Relaxed crystal structures

Ba3SnS (Pnma), relaxed in r2SCAN+rVV10:
{"group": "Pnma", "cell": {"a": 8.634, "b": 5.564, "c": 16.08}, "sites": [["Sn", "4c", 0.4348, 0.25, 0.6556], ["S", "4c", 0.0642, 0.25, 0.4224], ["Ba", "4c", 0.1885, 0.25, 0.0196], ["Ba", "4c", 0.3121, 0.25, 0.2862], ["Ba", "4c", 0.0384, 0.25, 0.6274]]}

Ba3CTe (P4/mbm), relaxed in r2SCAN+rVV10:
{"group": "P4/mbm", "cell": {"a": 7.781, "c": 5.806}, "sites": [["Ba", "2a", 0, 0, 0], ["Ba", "4h", 0.1965, 0.6965, 0.5], ["C", "2b", 0, 0, 0.5], ["Te", "2d", 0, 0.5, 0]]}

Ra3GeO (Pnma), relaxed in r2SCAN+rVV10:
{"group": "Pnma", "cell": {"a": 7.877, "b": 11.035, "c": 7.738}, "sites": [["Ra", "4c", 0.0171, 0.25, 0.0776], ["Ra", "8d", 0.2082, 0.0405, 0.7083], ["Ge", "4c", 0.4572, 0.25, -0.0122], ["O", "4a", 0, 0, 0]]}
